Relaxed structures from a DFT study of one Sc atom on free-standing monolayer h-BN with a six-atom hole (one ring) whose 6 rim atoms each carry one H

They can include metastable forms and reference structures, such as a clean host or a free molecule. Learned potentials proposed many of the starting structures, and made any amorphous part.

A slab (B33H6N33Sc, net moment 1 μB), relaxed in r2SCAN+rVV10:
73
Lattice="14.9964 0 0 -7.4982 12.9873 0 0 0 14" pbc="T T F"
H 5.662 11.945 5.923
H 13.534 0.836 6.365
N 4.964 11.53 6.546
B 4.991 10.076 6.633
H 7.486 11.29 6.62
B 3.704 12.279 6.621
N 11.247 0.71 6.719
H 0.011 1.954 6.702
B 6.255 7.926 6.747
N 3.75 9.377 6.726
N 6.25 9.376 6.67
B 2.492 10.1 6.726
B 7.498 10.08 6.731
N 2.483 11.54 6.689
N 3.762 0.735 6.847
N 6.259 0.727 6.819
N 8.752 0.723 6.766
B 7.508 1.448 6.804
B 10.006 1.443 6.771
B 2.54 1.47 6.846
B 5.016 1.452 6.835
N 2.518 2.894 6.831
N 5.014 2.894 6.833
N 7.511 2.89 6.822
N 10.01 2.884 6.827
N 12.515 2.884 6.83
N 0.011 2.957 6.793
B -1.249 3.621 6.817
B 1.26 3.622 6.823
B 3.767 3.617 6.832
B 6.264 3.612 6.827
B 8.765 3.607 6.83
B 11.271 3.6 6.826
N -1.244 5.067 6.832
N 1.262 5.065 6.841
N 3.762 5.058 6.827
N 6.26 5.055 6.819
N 8.759 5.052 6.831
N 11.257 5.051 6.829
B -2.493 5.778 6.835
B 0.005 5.779 6.835
B 2.508 5.778 6.83
B 5.01 5.772 6.81
B 7.512 5.771 6.816
B 10.01 5.771 6.83
N -2.494 7.222 6.838
N 0.006 7.223 6.829
N 2.506 7.22 6.811
N 5.006 7.216 6.775
N 7.505 7.218 6.793
N 10.003 7.219 6.829
B -3.742 7.94 6.834
B -1.246 7.941 6.831
B 1.252 7.939 6.809
B 3.753 7.931 6.776
B 8.755 7.938 6.809
N -3.742 9.38 6.835
N -1.246 9.384 6.824
N 1.251 9.381 6.779
N 8.743 9.389 6.801
B -4.988 10.106 6.829
B -2.494 10.106 6.833
B 0 10.104 6.798
N -4.94 11.522 6.844
N -2.487 11.549 6.835
N -0.001 11.546 6.792
H -5.805 12.034 6.849
B -3.734 12.271 6.845
B -1.245 12.271 6.817
B 1.24 12.27 6.752
H 1.501 0.871 6.857
B 12.535 1.421 6.923
Sc 6.213 12.703 8.077

A slab (B33H6N33Sc, net moment 1 μB), relaxed in r2SCAN+rVV10:
73
Lattice="14.9964 0 0 -7.4982 12.9873 0 0 0 14" pbc="T T F"
H -5.681 11.917 5.927
H 7.504 11.303 6.362
H 1.473 0.838 6.611
B -4.992 10.056 6.624
N -4.973 11.521 6.553
B -3.727 12.272 6.636
N 3.748 0.724 6.673
B 2.515 1.454 6.728
B 5.001 1.454 6.747
N -3.74 9.368 6.691
N 8.755 9.385 6.719
B -2.498 10.096 6.729
N -2.501 11.546 6.729
H 5.797 12.019 6.693
N 6.241 0.727 6.775
N 8.732 0.729 6.822
N 11.228 0.735 6.82
H 13.488 0.865 6.839
B 7.489 1.453 6.806
B 9.977 1.454 6.823
B 12.45 1.466 6.831
H -0.026 1.943 6.839
N -0.015 2.949 6.836
N 2.49 2.878 6.798
N 4.989 2.891 6.791
N 7.485 2.895 6.814
N 9.98 2.896 6.823
N 12.475 2.892 6.833
B -1.265 3.619 6.835
B 1.236 3.615 6.825
B 3.741 3.614 6.808
B 6.239 3.62 6.813
B 8.732 3.62 6.82
B 11.227 3.618 6.824
N -1.264 5.059 6.829
N 1.242 5.057 6.833
N 3.74 5.054 6.828
N 6.238 5.059 6.828
N 8.735 5.06 6.816
N 11.233 5.058 6.811
B -2.51 5.775 6.812
B -0.01 5.775 6.831
B 2.489 5.777 6.834
B 4.989 5.784 6.829
B 7.487 5.787 6.825
B 9.985 5.779 6.798
N -2.505 7.214 6.79
N -0.009 7.217 6.824
N 2.487 7.217 6.839
N 4.99 7.224 6.828
N 7.49 7.227 6.824
N 9.991 7.219 6.762
B -3.752 7.926 6.751
B -1.256 7.936 6.798
B 1.24 7.939 6.832
B 3.737 7.94 6.836
B 8.74 7.944 6.769
B 6.24 7.961 6.825
N -1.255 9.381 6.781
N 1.236 9.381 6.831
N 3.729 9.377 6.833
N 6.238 9.396 6.83
B -0.007 10.103 6.81
B 2.487 10.103 6.835
B 4.983 10.096 6.817
N -0.011 11.548 6.812
N 2.477 11.549 6.839
N 4.929 11.519 6.789
B -1.251 12.272 6.777
B 1.237 12.271 6.827
B 3.728 12.268 6.817
B 7.495 10.146 6.923
Sc -6.62 12.025 8.073

A slab (B33H6N33Sc, net moment 1 μB), relaxed in r2SCAN+rVV10:
73
Lattice="14.9964 0 0 -7.4982 12.9873 0 0 0 14" pbc="T T F"
H -5.555 11.865 6.157
H 1.526 0.931 6.547
H 7.454 11.199 6.547
H -0.007 2.018 6.789
H 5.747 11.983 6.792
N -4.983 11.534 6.942
N 3.756 0.722 7.12
N -0.011 2.974 7.108
N 8.75 9.373 7.121
B -5.001 10.078 7.106
N 4.917 11.509 7.109
B -3.73 12.278 7.105
B 2.486 1.432 7.172
B 7.501 10.118 7.173
N 6.24 0.727 7.326
N 11.232 0.731 7.262
H 13.495 0.866 7.308
B 4.991 1.449 7.262
B 9.975 1.454 7.316
B 12.442 1.474 7.272
N 2.485 2.884 7.266
N 4.986 2.89 7.335
N 9.983 2.894 7.328
N 12.48 2.893 7.262
B -1.261 3.631 7.255
B 1.25 3.628 7.259
B 3.731 3.608 7.347
B 11.226 3.621 7.316
N 7.488 7.223 7.336
N 9.988 7.219 7.326
B 8.738 7.939 7.262
B 6.239 7.951 7.347
N -3.757 9.382 7.288
N 6.242 9.392 7.267
B -2.507 10.105 7.336
B 4.981 10.09 7.26
N -2.506 11.549 7.288
B 3.723 12.263 7.256
N 8.734 0.729 7.36
B 7.484 1.452 7.354
N 7.484 2.893 7.36
B 6.232 3.615 7.371
B 8.73 3.618 7.356
N -1.265 5.064 7.398
N 1.241 5.064 7.411
N 3.737 5.054 7.417
N 6.236 5.057 7.395
N 8.734 5.058 7.36
N 11.233 5.058 7.359
B -2.513 5.781 7.403
B -0.009 5.781 7.433
B 4.986 5.779 7.416
B 7.483 5.782 7.371
B 9.983 5.779 7.354
N -2.512 7.222 7.425
N 4.989 7.223 7.418
B -3.761 7.938 7.353
N -1.263 9.386 7.434
N 3.733 9.38 7.412
B 2.487 10.104 7.434
N -0.013 11.551 7.425
N 2.48 11.55 7.399
B -1.257 12.274 7.353
B 1.234 12.272 7.403
B 2.49 5.779 7.451
N -0.013 7.223 7.482
N 2.488 7.221 7.493
B -1.261 7.943 7.453
B 1.239 7.942 7.492
B 3.738 7.94 7.451
N 1.236 9.386 7.482
B -0.012 10.107 7.453
Sc -6.923 12.655 7.843

A slab (B33H6N33Sc, net moment 1 μB), relaxed in r2SCAN+rVV10:
73
Lattice="14.9964 0 0 -7.4982 12.9873 0 0 0 14" pbc="T T F"
Sc -0.382 1.247 5.925
N 6.25 0.716 7.145
N 8.755 0.713 7.148
B 7.508 1.433 7.146
B 12.539 1.422 7.07
N 7.505 2.876 7.146
B 8.76 3.593 7.147
N 8.754 5.038 7.15
B 7.505 5.756 7.141
N 2.501 7.207 7.149
N 5.001 7.201 7.136
N 7.502 7.199 7.131
N 10.001 7.203 7.145
B -3.748 7.93 7.144
B 3.751 7.927 7.131
B 6.252 7.917 7.13
B 8.751 7.917 7.128
N -3.745 9.367 7.125
N -1.249 9.375 7.135
N 1.249 9.371 7.13
N 3.746 9.362 7.12
N 6.254 9.36 7.132
N 8.745 9.362 7.115
B -4.993 10.086 7.119
B -2.498 10.095 7.128
B 0.001 10.096 7.13
B 2.499 10.093 7.128
B 4.994 10.086 7.145
B 7.498 10.053 7.113
H 7.496 11.252 7.094
N -4.948 11.504 7.128
N -2.494 11.539 7.131
N -0.001 11.537 7.128
N 2.491 11.532 7.137
H -5.824 11.997 7.129
B -3.746 12.254 7.144
B -1.247 12.258 7.134
B 1.25 12.258 7.136
N 3.741 0.721 7.179
N 11.261 0.708 7.156
B 5.003 1.437 7.168
B 10.019 1.427 7.156
N 5.003 2.879 7.184
N 10.008 2.877 7.155
B 3.763 3.608 7.229
B 6.259 3.597 7.158
B 11.254 3.601 7.211
N 3.754 5.045 7.194
N 6.253 5.038 7.151
N 11.251 5.047 7.209
N 1.255 5.053 7.247
B -2.506 5.779 7.218
B 0 5.78 7.243
B 2.508 5.772 7.191
B 5.007 5.763 7.157
B 10.001 5.762 7.166
N -2.499 7.215 7.171
N 0.002 7.214 7.183
B -1.25 7.936 7.162
B 1.252 7.934 7.151
N 4.945 11.499 7.187
B 3.741 12.258 7.162
B 2.52 1.455 7.256
N 2.505 2.888 7.313
N 12.51 2.893 7.269
N -1.252 5.069 7.286
H 5.814 11.999 7.288
H 1.467 0.86 7.383
N -0.003 2.926 7.445
B -1.281 3.642 7.364
B 1.271 3.629 7.351
H 13.543 0.85 7.633
H -0.012 2.118 8.075

A slab (B33H6N33Sc, net moment 1 μB), relaxed in r2SCAN+rVV10:
73
Lattice="14.9964 0 0 -7.4982 12.9873 0 0 0 14" pbc="T T F"
H 5.54 11.748 5.732
H 13.462 0.9 6.127
H 0.01 2.006 6.391
N 4.975 11.525 6.572
H -5.822 11.951 6.559
N 11.233 0.723 6.697
B 12.504 1.441 6.733
N 0.001 2.974 6.668
B 3.711 12.28 6.692
B 9.99 1.454 6.811
N 12.498 2.891 6.773
B -1.26 3.631 6.78
B 1.246 3.632 6.843
B 11.25 3.614 6.85
B 4.987 10.067 6.827
N -4.953 11.514 6.847
N 3.742 0.737 6.931
N 6.244 0.734 6.937
N 8.741 0.731 6.877
B 5 1.458 6.926
B 7.494 1.456 6.91
N 2.499 2.897 6.897
N 4.997 2.899 6.923
N 7.496 2.898 6.912
N 9.995 2.894 6.858
B 3.753 3.624 6.917
B 6.25 3.623 6.927
B 8.748 3.621 6.903
N -1.256 5.067 6.921
N 3.747 5.063 6.941
N 6.246 5.063 6.94
N 8.745 5.062 6.932
N 11.244 5.059 6.915
B 4.998 5.785 6.944
B 9.994 5.786 6.938
N 4.993 7.226 6.948
N 3.733 9.38 6.921
B 2.487 10.106 6.916
N 2.488 11.552 6.86
B -3.755 12.269 6.928
B 1.237 12.278 6.91
B 2.53 1.478 6.975
N 1.248 5.067 6.957
B -2.505 5.783 6.953
B -0.007 5.785 6.964
B 2.496 5.783 6.975
B 7.497 5.79 6.954
N -2.502 7.223 7.009
N -0.005 7.226 7.011
N 2.492 7.223 6.999
N 7.493 7.23 6.983
N 9.992 7.229 6.965
B -3.752 7.942 7.004
B -1.256 7.946 7.019
B 1.243 7.945 7.004
B 3.741 7.937 6.967
B 6.245 7.953 6.964
B 8.741 7.965 6.981
N -3.744 9.38 7.019
N -1.252 9.389 7.025
N 1.243 9.39 6.984
N 6.229 9.395 6.966
N 8.742 9.402 7.015
B -5 10.092 6.964
B -2.504 10.108 7.017
B -0.008 10.111 6.999
N -2.502 11.555 7.005
N -0.007 11.555 6.979
B -1.256 12.276 6.979
H 1.482 0.878 7.11
B 7.486 10.154 7.19
Sc 6.748 12.564 7.429
H 7.482 10.865 8.268
